Relaxed structures: P-4m2 InGaP2(100) [zincblende (110)] on Pnma CaSnO3(001)

2 cells of InGaP2(100) on 1 of CaSnO3(001), with [001] along [100]; the film is strained by −0.5% and −1.1% in the plane and +0.5% along its normal. The learned potential PET-MAD placed the film on the substrate, for up to three pairs of terminations. DFT then relaxed up to 6 Å on each side of the interface, with the rest of the substrate held and the rest of the film rigid, and the same atoms of each slab alone.

The interface (14 Ca, 12 Ga, 12 In, 42 O, 24 P and 14 Sn atoms), relaxed in r2SCAN+rVV10:
118
Lattice="5.6828 0 0 0 7.8854 0 0 0 56" pbc="T T F"
O 1.856 0.077 7.016
O 1.857 3.865 7.017
O 5.346 5.914 7.231
Ca 2.968 5.916 7.497
Ca 2.935 1.973 7.766
O 5.314 1.972 8.027
Sn 0.146 4.022 7.961
Sn 0.145 7.806 7.959
O 3.999 4.301 8.944
O 4.001 7.527 8.944
O 1.009 4.285 9.756
O 1.01 7.541 9.755
O 2.567 1.97 10.038
Sn 2.828 3.944 10.63
Ca 5.336 5.914 10.644
Sn 2.829 7.883 10.63
Ca 0.265 1.972 10.725
O 3.052 5.915 11.204
O 4.504 0.44 11.756
O 4.503 3.503 11.757
O 1.7 0.425 12.324
O 1.7 3.517 12.324
O 0.218 5.914 12.841
Ca 3.147 1.971 13.334
Sn 0 0 13.411
Sn 0 3.943 13.411
Ca 2.535 5.914 13.488
O 5.465 1.971 13.981
O 3.982 4.368 14.498
O 3.982 7.46 14.498
O 1.141 4.368 15.079
O 1.141 7.46 15.079
O 2.624 1.971 15.596
Ca 5.377 5.914 16.089
Sn 2.841 0 16.166
Ca 0.306 1.971 16.244
Sn 2.841 3.943 16.166
O 3.059 5.914 16.736
O 4.542 0.425 17.253
O 4.542 3.517 17.253
O 1.7 0.425 17.834
O 1.7 3.517 17.834
O 0.218 5.914 18.352
Ca 3.147 1.971 18.844
Sn 0 0 18.921
Sn 0 3.943 18.921
Ca 2.535 5.914 18.999
O 5.465 1.971 19.491
O 3.982 4.368 20.008
O 3.982 7.46 20.008
O 1.172 4.385 20.562
O 1.144 7.465 20.606
O 2.623 1.957 21.089
Ca 5.374 5.89 21.538
Ca 0.321 1.947 21.722
Sn 2.838 3.93 21.68
Sn 2.85 7.883 21.7
O 3.101 5.906 22.281
O 4.598 3.524 22.621
O 4.564 0.402 22.761
O 1.635 3.435 23.312
O 1.755 0.48 23.397
O 0.43 5.923 23.755
Sn 5.606 4.011 24.329
Sn 0.029 7.844 24.359
Ca 3.009 2.12 24.585
Ca 2.699 5.878 24.595
O 5.31 1.912 25.033
O 3.877 4.152 25.273
O 4.36 7.073 25.649
P 0.993 4.31 26.735
P 1.381 0.18 26.779
Ga 0.051 2.122 26.935
Ga 5.405 6.353 27.055
In 2.699 4.19 28.615
P 4.238 2.21 28.771
In 2.718 0.238 28.895
P 4.196 6.15 28.996
P 1.224 4.165 30.739
P 1.123 0.265 30.826
Ga 5.515 2.254 30.804
Ga 5.588 6.118 30.878
In 2.687 0.244 32.815
P 4.245 2.218 32.814
In 2.687 4.187 32.815
P 4.245 6.161 32.814
P 1.158 0.233 34.818
Ga 5.532 2.206 34.817
P 1.158 4.176 34.818
Ga 5.532 6.149 34.817
In 2.687 0.244 36.821
P 4.245 2.218 36.82
In 2.687 4.187 36.821
P 4.245 6.161 36.82
P 1.158 0.233 38.824
Ga 5.532 2.206 38.823
P 1.158 4.176 38.824
Ga 5.532 6.149 38.823
In 2.687 0.244 40.828
P 4.245 2.218 40.826
In 2.687 4.187 40.828
P 4.245 6.161 40.826
P 1.158 0.233 42.83
Ga 5.532 2.206 42.829
P 1.158 4.176 42.83
Ga 5.532 6.149 42.829
In 2.701 0.238 44.807
P 4.271 2.209 44.84
In 2.701 4.181 44.807
P 4.271 6.152 44.84
P 1.173 0.236 46.845
P 1.173 4.178 46.845
Ga 5.538 2.207 46.881
Ga 5.538 6.15 46.881
In 3.087 0.236 48.437
In 3.087 4.179 48.437
P 4.458 2.207 49.008
P 4.458 6.15 49.008

The strained slab of P-4m2 InGaP2(100) [zincblende (110)] alone (12 Ga, 12 In and 24 P atoms), relaxed in r2SCAN+rVV10:
48
Lattice="5.6828 0 0 0 7.8854 0 0 0 35.84" pbc="T T F"
P 1.283 0.249 6.669
P 1.282 4.192 6.669
Ga 0.244 2.22 7.395
Ga 0.244 6.163 7.395
In 2.684 0.248 8.818
In 2.684 4.191 8.818
P 4.243 2.22 9.011
P 4.243 6.162 9.01
P 1.209 0.246 10.916
P 1.209 4.189 10.916
Ga 5.569 2.217 10.992
Ga 5.569 6.16 10.992
In 2.706 0.243 12.96
P 4.263 2.217 12.958
In 2.706 4.186 12.96
P 4.263 6.16 12.958
P 1.177 0.233 14.963
Ga 5.551 2.205 14.961
P 1.177 4.175 14.963
Ga 5.551 6.148 14.961
In 2.706 0.243 16.966
P 4.263 2.217 16.965
In 2.706 4.186 16.966
P 4.263 6.16 16.965
P 1.177 0.233 18.969
Ga 5.551 2.205 18.968
P 1.177 4.175 18.969
Ga 5.551 6.148 18.968
In 2.706 0.243 20.972
P 4.263 2.217 20.971
In 2.706 4.186 20.972
P 4.263 6.16 20.971
P 1.177 0.233 22.975
Ga 5.551 2.205 22.974
P 1.177 4.175 22.975
Ga 5.551 6.148 22.974
In 2.719 0.237 24.952
P 4.29 2.208 24.985
In 2.719 4.18 24.952
P 4.29 6.151 24.985
P 1.192 0.235 26.99
Ga 5.556 2.207 27.026
P 1.192 4.177 26.99
Ga 5.556 6.149 27.026
In 3.105 0.235 28.582
In 3.105 4.178 28.582
P 4.477 2.206 29.152
P 4.477 6.149 29.152

The interface (14 Ca, 12 Ga, 12 In, 42 O, 24 P and 14 Sn atoms), relaxed in r2SCAN+rVV10:
118
Lattice="5.6828 0 0 0 7.8854 0 0 0 56" pbc="T T F"
O 1.856 0.077 6.926
O 1.857 3.865 6.926
O 5.346 5.914 7.14
Ca 2.968 5.916 7.406
Ca 2.935 1.973 7.675
O 5.314 1.972 7.936
Sn 0.146 4.022 7.87
Sn 0.145 7.806 7.868
O 3.999 4.301 8.854
O 4.001 7.527 8.853
O 1.009 4.285 9.665
O 1.01 7.541 9.664
O 2.567 1.97 9.947
Sn 2.828 3.944 10.539
Sn 2.829 7.883 10.539
Ca 0.265 1.972 10.634
Ca 5.336 5.914 10.553
O 3.052 5.915 11.113
O 4.504 0.44 11.666
O 4.503 3.503 11.666
O 1.7 0.425 12.233
O 1.7 3.517 12.233
O 0.218 5.914 12.75
Ca 3.147 1.971 13.243
Sn 0 0 13.32
Sn 0 3.943 13.32
Ca 2.535 5.914 13.398
O 5.465 1.971 13.89
O 3.982 4.368 14.407
O 3.982 7.46 14.407
O 1.141 4.368 14.989
O 1.141 7.46 14.989
O 2.624 1.971 15.505
Ca 5.377 5.914 15.998
Sn 2.841 0 16.075
Sn 2.841 3.943 16.075
Ca 0.306 1.971 16.153
O 3.059 5.914 16.645
O 4.542 0.425 17.162
O 4.542 3.517 17.162
O 1.7 0.425 17.744
O 1.7 3.517 17.744
O 0.218 5.914 18.261
Sn 0 0 18.83
Ca 3.147 1.971 18.753
Sn 0 3.943 18.83
Ca 2.535 5.914 18.908
O 5.465 1.971 19.4
O 3.982 4.368 19.917
O 3.982 7.46 19.917
O 1.167 4.36 20.502
O 1.167 7.468 20.502
O 2.628 1.971 21.019
Ca 5.373 5.914 21.462
Sn 2.857 0.011 21.607
Ca 0.33 1.971 21.605
Sn 2.857 3.931 21.607
O 3.07 5.914 22.178
O 4.658 0.33 22.509
O 4.658 3.612 22.509
O 1.76 0.473 23.346
O 1.76 3.47 23.346
O 0.389 5.914 23.743
Sn 5.638 3.955 24.229
Sn 5.639 7.873 24.229
Ca 2.613 5.914 24.436
Ca 2.868 1.972 24.785
O 5.239 1.971 24.812
O 4.07 4.435 25.36
O 4.071 7.392 25.36
P 1.176 4.072 26.77
In 4.99 5.914 26.779
P 1.177 7.755 26.77
In 5.548 1.971 27.035
P 3.659 1.971 28.697
Ga 2.389 3.979 28.783
Ga 2.389 7.849 28.783
P 3.685 5.914 28.877
P 1.096 0.031 30.783
In 5.175 1.972 30.751
P 1.096 3.912 30.783
In 5.275 5.914 30.815
P 3.691 1.969 32.784
Ga 2.383 3.942 32.782
P 3.691 5.912 32.784
Ga 2.383 7.884 32.782
P 1.096 0.011 34.786
In 5.221 1.98 34.787
P 1.096 3.954 34.786
In 5.221 5.923 34.787
P 3.691 1.969 36.79
Ga 2.383 3.942 36.789
P 3.691 5.912 36.79
Ga 2.383 7.884 36.789
P 1.096 0.011 38.792
In 5.221 1.98 38.793
P 1.096 3.954 38.792
In 5.221 5.923 38.793
P 3.691 1.969 40.796
Ga 2.383 3.942 40.795
P 3.691 5.912 40.796
Ga 2.383 7.884 40.795
P 1.096 0.011 42.798
In 5.221 1.98 42.8
P 1.096 3.954 42.798
In 5.221 5.923 42.8
Ga 2.401 0.01 44.763
P 3.72 1.981 44.832
Ga 2.401 3.952 44.763
P 3.72 5.923 44.832
P 1.08 0.009 46.744
P 1.08 3.952 46.744
In 5.206 1.981 46.928
In 5.206 5.923 46.928
Ga 2.744 0.008 48.374
Ga 2.744 3.951 48.374
P 3.796 1.978 49.077
P 3.796 5.921 49.077

The strained slab of P-4m2 InGaP2(100) [zincblende (110)] alone (12 Ga, 12 In and 24 P atoms), relaxed in r2SCAN+rVV10:
48
Lattice="5.6828 0 0 0 7.8854 0 0 0 35.84" pbc="T T F"
P 1.329 3.94 6.684
P 1.329 7.883 6.684
In 5.635 1.969 7.245
In 5.634 5.912 7.245
P 3.72 1.968 8.839
Ga 2.395 3.939 8.801
P 3.72 5.91 8.839
Ga 2.395 7.882 8.801
In 5.252 1.967 10.872
P 1.138 3.939 10.851
In 5.252 5.91 10.872
P 1.138 7.881 10.851
P 3.713 1.963 12.861
Ga 2.405 3.936 12.86
P 3.713 5.905 12.861
Ga 2.405 7.878 12.86
P 1.117 0.005 14.863
In 5.243 1.974 14.865
P 1.117 3.947 14.863
In 5.243 5.916 14.865
P 3.713 1.963 16.868
Ga 2.405 3.936 16.866
P 3.713 5.905 16.868
Ga 2.405 7.878 16.866
P 1.117 0.005 18.869
In 5.243 1.974 18.871
P 1.117 3.947 18.869
In 5.243 5.916 18.871
P 3.713 1.963 20.874
Ga 2.405 3.936 20.872
P 3.713 5.905 20.874
Ga 2.405 7.878 20.872
P 1.117 0.005 22.875
In 5.243 1.974 22.877
P 1.117 3.947 22.875
In 5.243 5.916 22.877
Ga 2.423 0.004 24.84
Ga 2.423 3.946 24.84
P 3.741 1.975 24.91
P 3.741 5.917 24.91
P 1.102 0.003 26.822
P 1.102 3.946 26.822
In 5.228 1.974 27.005
In 5.228 5.917 27.005
Ga 2.765 0.002 28.452
Ga 2.765 3.945 28.452
P 3.818 1.972 29.155
P 3.818 5.915 29.155
